Relaxed structures: Hg0.5Zn0.5Te/MgTe on MgTe(110)

Each layer is strained to the substrate's lattice, and an alloy is one quasirandom cell.

A superlattice of the two layers (Hg16Mg32Te64Zn16), relaxed in r2SCAN:
128
Lattice="9.1245 0 0 0 12.904 0 0 0 35.7642" pbc="T T T"
Te 2.278 4.836 1.037
Hg 9.099 6.491 1.028
Te 2.393 11.338 1.012
Te 6.843 4.784 1.056
Hg 4.582 6.493 1.064
Te 6.721 11.25 1.144
Zn 4.58 12.847 1.088
Hg 9.09 12.841 1.064
Te 4.564 1.396 3.318
Hg 2.33 3.147 3.317
Te 9.014 8.228 3.26
Hg 2.325 9.712 3.344
Zn 6.813 9.731 3.343
Te 0.004 1.517 3.415
Hg 6.804 3.145 3.369
Te 4.685 8.106 3.398
Te 2.394 4.994 5.477
Zn 4.591 6.512 5.531
Hg 9.082 6.482 5.511
Te 6.843 11.315 5.505
Zn 4.594 12.826 5.535
Zn 9.09 12.835 5.536
Te 6.718 4.875 5.622
Te 2.279 11.432 5.614
Te 9.013 1.627 7.582
Hg 2.326 3.133 7.64
Te 4.562 8.22 7.58
Te 4.683 1.509 7.684
Zn 6.811 3.152 7.655
Te 0.002 8.336 7.678
Zn 2.313 9.731 7.655
Zn 6.814 9.721 7.652
Te 6.839 4.732 9.786
Hg 4.596 6.498 9.848
Hg 9.077 6.491 9.841
Te 2.393 11.307 9.788
Zn 4.595 12.817 9.834
Te 2.276 4.859 9.888
Te 6.721 11.19 9.884
Hg 9.08 12.81 9.855
Te 4.566 1.376 12.062
Hg 2.332 3.136 12.137
Hg 6.805 3.143 12.136
Te 9.012 8.221 12.093
Hg 2.324 9.711 12.148
Zn 6.814 9.72 12.124
Te 0.005 1.499 12.207
Te 4.687 8.102 12.2
Te 2.394 5.016 14.276
Zn 4.594 6.542 14.349
Te 6.844 11.313 14.28
Zn 4.594 12.828 14.289
Zn 9.089 12.846 14.345
Te 6.722 4.892 14.379
Hg 9.081 6.5 14.35
Te 2.279 11.427 14.426
Te 4.68 1.597 16.372
Te 9.003 1.643 16.402
Hg 2.3 3.175 16.431
Zn 6.82 3.207 16.424
Te 4.563 8.216 16.43
Zn 6.824 9.716 16.427
Te 0 8.301 16.55
Zn 2.3 9.722 16.469
Te 6.84 4.797 18.581
Mg 4.583 6.463 18.637
Te 6.834 11.242 18.618
Te 2.286 11.275 18.642
Mg 9.107 12.872 18.649
Te 2.278 4.894 18.725
Mg 9.097 6.464 18.665
Mg 4.574 12.877 18.656
Te 4.562 1.609 20.917
Te 9.123 1.603 20.912
Mg 2.279 3.219 20.945
Mg 6.844 3.222 20.894
Te 4.567 8.054 20.93
Mg 2.28 9.659 20.922
Mg 6.843 9.664 20.923
Te 9.118 8.055 20.958
Te 2.282 4.83 23.221
Te 6.843 4.825 23.183
Mg 4.564 6.437 23.2
Mg 9.122 6.435 23.219
Te 2.282 11.289 23.189
Te 6.842 11.292 23.191
Mg 0 12.898 23.191
Mg 4.562 12.902 23.198
Te -0.001 1.608 25.466
Te 4.564 1.604 25.481
Mg 2.283 3.212 25.486
Mg 6.842 3.215 25.463
Te 4.564 8.065 25.465
Te 9.123 8.067 25.478
Mg 2.283 9.673 25.463
Mg 6.843 9.677 25.469
Te 6.843 4.834 27.736
Mg -0.001 6.442 27.742
Mg 4.564 6.445 27.735
Te 2.283 11.289 27.735
Te 6.843 11.286 27.749
Mg -0.001 12.894 27.736
Te 2.283 4.837 27.751
Mg 4.564 12.898 27.763
Te 0 1.615 29.999
Te 4.565 1.608 30.044
Mg 2.284 3.215 30.019
Mg 6.843 3.217 30.011
Te 0 8.054 30.014
Te 4.564 8.057 30.008
Mg 2.283 9.664 30.001
Mg 6.844 9.667 30.024
Mg 4.563 0 32.332
Te 2.288 4.807 32.306
Te 6.841 4.812 32.297
Mg 0.003 6.419 32.276
Mg 4.563 6.418 32.265
Te 2.286 11.302 32.254
Te 6.842 11.301 32.289
Mg 0.002 12.894 32.265
Te 0.001 1.614 34.521
Te 0 8.134 34.471
Te 4.568 8.094 34.484
Mg 2.299 9.696 34.528
Mg 2.311 3.173 34.576
Mg 6.823 3.169 34.557
Mg 6.831 9.703 34.572
Te 4.572 1.517 34.689
